Relaxed structures: P63/mmc Ru(10-10) on I-42d ZnCN2(100)

4 cells of Ru(10-10) on 1 of ZnCN2(100), with [1-210] along [001]; the film is strained by +1.9% and +0.9% in the plane and −0.7% along its normal. The learned potential PET-MAD placed the film on the substrate, for up to three pairs of terminations. DFT then relaxed up to 6 Å on each side of the interface, with the rest of the substrate held and the rest of the film rigid, and the same atoms of each slab alone.

The slab of I-42d ZnCN2(100) alone (20 C, 40 N and 20 Zn atoms), relaxed in r2SCAN+rVV10:
80
Lattice="5.4492 0 0 0 8.6927 0 0 0 35.84" pbc="T T F"
N 1.839 4.69 6.588
C 0.747 4.885 7.02
Zn 3.452 4.082 7.341
N 5.048 5.148 7.45
N 3.368 2.524 8.447
C 2.213 2.099 8.684
N 1.129 1.661 8.901
Zn 4.955 6.158 9.07
Zn 4.859 2.085 9.597
C 2.121 6.527 9.835
N 3.218 6.002 9.884
N 1.005 7.024 9.883
N 5.037 3.784 10.838
N 4.534 0.599 10.932
C 0.687 3.777 11.374
Zn 0.716 8.321 11.426
C 3.432 0.566 11.453
Zn 3.415 4.7 11.479
N 1.787 3.708 11.901
N 2.33 0.595 11.979
N 3.653 6.011 12.968
C 4.768 6.519 13.005
N 0.433 7.028 12.968
Zn 2.043 2.173 13.192
Zn 2.043 6.519 13.981
N 0.433 1.665 14.205
C 4.768 2.173 14.169
N 3.653 2.682 14.205
N 1.796 4.965 15.251
N 2.291 8.074 15.251
Zn 0.681 0.395 15.76
Zn 3.406 3.951 15.76
C 0.681 4.928 15.76
C 3.406 8.111 15.76
N 5.016 4.965 16.268
N 4.52 8.074 16.268
N 0.929 1.665 17.314
N 3.158 2.682 17.314
C 2.043 2.173 17.351
Zn 4.768 6.519 17.538
Zn 4.768 2.173 18.328
C 2.043 6.519 18.515
N 3.158 6.011 18.551
N 0.929 7.028 18.551
N 4.52 0.618 19.598
N 5.016 3.728 19.598
C 3.406 0.582 20.106
C 0.681 3.764 20.106
Zn 3.406 4.741 20.106
Zn 0.681 8.298 20.106
N 2.291 0.618 20.614
N 1.796 3.728 20.614
N 3.653 6.011 21.661
C 4.768 6.519 21.697
N 0.433 7.028 21.661
Zn 2.043 2.173 21.884
Zn 2.043 6.519 22.674
N 0.433 1.665 22.898
C 4.768 2.173 22.861
N 3.653 2.682 22.898
N 1.78 4.976 23.949
N 2.328 8.104 23.882
Zn 0.712 0.369 24.444
Zn 3.405 3.992 24.4
C 3.432 8.126 24.411
C 0.677 4.911 24.476
N 4.537 8.086 24.932
N 5.027 4.914 25.016
N 0.978 1.674 25.982
C 2.097 2.17 26.032
N 3.202 2.684 25.983
Zn 4.855 6.596 26.283
Zn 4.928 2.524 26.825
N 1.109 7.034 27
C 2.199 6.593 27.186
N 3.356 6.159 27.416
N 5.037 3.547 28.427
Zn 3.443 4.607 28.537
C 0.748 3.789 28.849
N 1.844 3.953 29.283

The strained slab of P63/mmc Ru(10-10) alone (40 Ru atoms), relaxed in r2SCAN+rVV10:
40
Lattice="5.4492 0 0 0 8.6927 0 0 0 23.04" pbc="T T F"
Ru 0.131 2.34 6.638
Ru 2.856 2.34 6.638
Ru 0.131 6.686 6.638
Ru 2.856 6.686 6.638
Ru 1.493 0.166 7.288
Ru 4.218 0.166 7.288
Ru 1.493 4.513 7.288
Ru 4.218 4.513 7.288
Ru 1.493 2.34 8.831
Ru 4.218 2.34 8.831
Ru 1.493 6.686 8.831
Ru 4.218 6.686 8.831
Ru 0.131 0.167 9.561
Ru 2.856 0.167 9.561
Ru 0.131 4.513 9.561
Ru 2.856 4.513 9.561
Ru 0.131 2.34 11.156
Ru 2.856 2.34 11.156
Ru 0.131 6.686 11.156
Ru 2.856 6.686 11.156
Ru 1.493 0.167 11.886
Ru 4.218 0.167 11.886
Ru 1.493 4.513 11.886
Ru 4.218 4.513 11.886
Ru 1.493 2.338 13.473
Ru 4.218 2.338 13.473
Ru 1.493 6.684 13.473
Ru 4.218 6.684 13.473
Ru 0.13 0.167 14.23
Ru 2.855 0.167 14.23
Ru 0.13 4.513 14.23
Ru 2.855 4.513 14.23
Ru 0.133 2.337 15.749
Ru 2.857 2.337 15.749
Ru 0.133 6.684 15.749
Ru 2.857 6.684 15.749
Ru 1.494 0.163 16.384
Ru 4.219 0.163 16.384
Ru 1.494 4.51 16.384
Ru 4.219 4.51 16.384

The interface (20 C, 40 N, 40 Ru and 20 Zn atoms), relaxed in r2SCAN+rVV10:
120
Lattice="5.4492 0 0 0 8.6927 0 0 0 46.08" pbc="T T F"
N 0.304 1.459 6.89
C 4.766 2.172 6.878
N 3.779 2.885 6.908
Zn 2.032 2.195 7.048
N 2.441 0.159 8.043
N 1.641 4.176 8.046
C 0.643 4.594 8.588
C 3.441 8.445 8.587
Zn 0.622 0.336 8.678
Zn 3.465 4.012 8.698
N 5.055 4.994 9.112
N 4.485 8.055 9.109
N 0.913 1.716 10.171
C 2.043 2.175 10.217
N 3.174 2.633 10.179
Zn 4.767 6.527 10.344
Zn 4.771 2.173 11.211
C 2.044 6.518 11.338
N 3.147 5.99 11.363
N 0.941 7.046 11.369
N 4.52 0.618 12.438
N 5.016 3.728 12.438
C 3.406 0.582 12.946
C 0.681 3.764 12.946
Zn 3.406 4.741 12.946
Zn 0.681 8.298 12.946
N 2.291 0.618 13.455
N 1.796 3.728 13.455
N 3.653 6.011 14.501
C 4.768 6.519 14.537
N 0.433 7.028 14.501
Zn 2.043 2.173 14.725
Zn 2.043 6.519 15.514
N 0.433 1.665 15.738
C 4.768 2.173 15.702
N 3.653 2.682 15.738
N 1.796 4.965 16.784
N 2.291 8.074 16.784
Zn 0.681 0.395 17.293
Zn 3.406 3.951 17.293
C 0.681 4.928 17.293
C 3.406 8.111 17.293
N 5.016 4.965 17.801
N 4.52 8.074 17.801
N 0.929 1.665 18.847
N 3.158 2.682 18.847
C 2.043 2.173 18.884
Zn 4.768 6.519 19.071
Zn 4.768 2.173 19.861
C 2.043 6.519 20.048
N 3.158 6.011 20.084
N 0.929 7.028 20.084
N 4.52 0.618 21.131
N 5.016 3.728 21.131
C 3.406 0.582 21.639
C 0.681 3.764 21.639
Zn 3.406 4.741 21.639
Zn 0.681 8.298 21.639
N 2.291 0.618 22.147
N 1.796 3.728 22.147
N 0.375 6.95 23.181
N 3.605 5.915 23.263
C 4.707 6.446 23.253
Zn 2.053 2.207 23.406
N 0.291 1.69 24.086
C 4.679 2.263 24.273
Zn 1.921 6.255 24.262
N 3.595 2.788 24.506
N 2.17 7.96 25.258
Zn 0.554 0.256 25.444
N 1.737 4.927 25.731
C 3.25 8.202 25.767
Zn 3.478 4 26.172
N 4.332 8.421 26.284
C 0.732 4.728 26.42
N 0.806 1.56 26.994
N 5.188 4.482 27.097
C 1.82 2.117 27.301
N 2.918 2.664 27.571
Zn 4.424 1.076 27.844
Ru 2.67 3.716 29.436
Ru 5.361 3.876 29.37
Ru 5.371 8.045 29.573
Ru 2.66 8.077 29.567
Ru 1.27 1.59 30.202
Ru 4.027 1.597 30.25
Ru 1.309 5.904 30.174
Ru 3.994 5.919 30.176
Ru 1.282 3.765 31.681
Ru 4.012 3.773 31.683
Ru 1.289 8.091 31.742
Ru 4.01 8.102 31.739
Ru 2.646 5.916 32.449
Ru 5.375 5.928 32.448
Ru 2.624 1.593 32.454
Ru 5.383 1.625 32.45
Ru 2.65 3.764 34.033
Ru 5.373 3.758 34.034
Ru 5.374 8.107 34.048
Ru 2.649 8.111 34.053
Ru 1.286 1.589 34.773
Ru 4.011 1.589 34.773
Ru 1.286 5.936 34.773
Ru 4.011 5.936 34.773
Ru 1.286 3.76 36.361
Ru 4.011 3.76 36.361
Ru 1.286 8.107 36.361
Ru 4.011 8.107 36.361
Ru 2.648 1.589 37.117
Ru 5.372 1.589 37.117
Ru 2.648 5.936 37.117
Ru 5.372 5.936 37.117
Ru 2.65 3.76 38.636
Ru 5.375 3.76 38.636
Ru 2.65 8.106 38.636
Ru 5.375 8.106 38.636
Ru 1.287 1.586 39.272
Ru 4.012 1.586 39.272
Ru 1.287 5.932 39.272
Ru 4.012 5.932 39.272

The slab of I-42d ZnCN2(100) alone (20 C, 40 N and 20 Zn atoms), relaxed in r2SCAN+rVV10:
80
Lattice="5.4492 0 0 0 8.6927 0 0 0 34.56" pbc="T T F"
N 0.304 1.459 6.886
C 4.766 2.172 6.874
N 3.779 2.885 6.905
Zn 2.032 2.195 7.044
N 2.441 0.159 8.04
N 1.641 4.176 8.042
C 0.643 4.594 8.584
C 3.441 8.445 8.583
Zn 0.622 0.336 8.674
Zn 3.465 4.012 8.694
N 5.055 4.994 9.108
N 4.485 8.055 9.105
N 0.913 1.716 10.167
C 2.043 2.175 10.213
N 3.174 2.633 10.176
Zn 4.767 6.527 10.341
Zn 4.771 2.173 11.207
C 2.044 6.518 11.334
N 3.147 5.99 11.359
N 0.941 7.046 11.365
N 4.52 0.618 12.434
N 5.016 3.728 12.434
C 3.406 0.582 12.943
C 0.681 3.764 12.943
Zn 3.406 4.741 12.943
Zn 0.681 8.298 12.943
N 2.291 0.618 13.451
N 1.796 3.728 13.451
N 3.653 6.011 14.497
C 4.768 6.519 14.534
N 0.433 7.028 14.497
Zn 2.043 2.173 14.721
Zn 2.043 6.519 15.511
N 0.433 1.665 15.734
C 4.768 2.173 15.698
N 3.653 2.682 15.734
N 1.796 4.965 16.78
N 2.291 8.074 16.78
Zn 0.681 0.395 17.289
Zn 3.406 3.951 17.289
C 0.681 4.928 17.289
C 3.406 8.111 17.289
N 5.016 4.965 17.797
N 4.52 8.074 17.797
N 0.929 1.665 18.844
N 3.158 2.682 18.844
C 2.043 2.173 18.88
Zn 4.768 6.519 19.067
Zn 4.768 2.173 19.857
C 2.043 6.519 20.044
N 3.158 6.011 20.081
N 0.929 7.028 20.081
N 4.52 0.618 21.127
N 5.016 3.728 21.127
C 3.406 0.582 21.635
C 0.681 3.764 21.635
Zn 3.406 4.741 21.635
Zn 0.681 8.298 21.635
N 2.291 0.618 22.144
N 1.796 3.728 22.144
N 3.672 5.974 23.23
C 4.777 6.506 23.235
N 0.43 7.032 23.179
Zn 2.055 2.16 23.403
Zn 2.066 6.637 24.211
C 4.796 2.21 24.393
N 3.662 2.681 24.398
N 0.475 1.76 24.49
N 2.37 8.16 25.397
N 1.786 5.085 25.48
Zn 3.394 4.082 25.788
C 3.488 8.255 25.942
Zn 0.784 0.351 25.994
C 0.747 4.763 26.03
N 4.555 8.313 26.481
N 5.164 4.437 26.601
Zn 5 2.69 27.599
N 3.138 2.862 27.585
N 1.063 1.584 27.682
C 2.125 2.203 27.657
